Relaxed surfaces of Zn (P-3m1)

Miller indices refer to the conventional cell with roughly a = 2.6 Å, c = 12.0 Å. A slab's termination, or an adsorbate's site, needn't be the most stable one. Unless it was free, the lattice is the bulk crystal's, which may come from another functional.

A (0001) slab (Zn5), relaxed in r2SCAN with the first atom held:
5
Lattice="2.5899 0 0 -1.295 2.2429 0 0 0 23.9694" pbc="T T F"
Zn 1.295 0.748 12.049
Zn 0 0 7.227
Zn 0 1.495 9.7
Zn 0 1.495 14.373
Zn 1.295 0.748 16.809
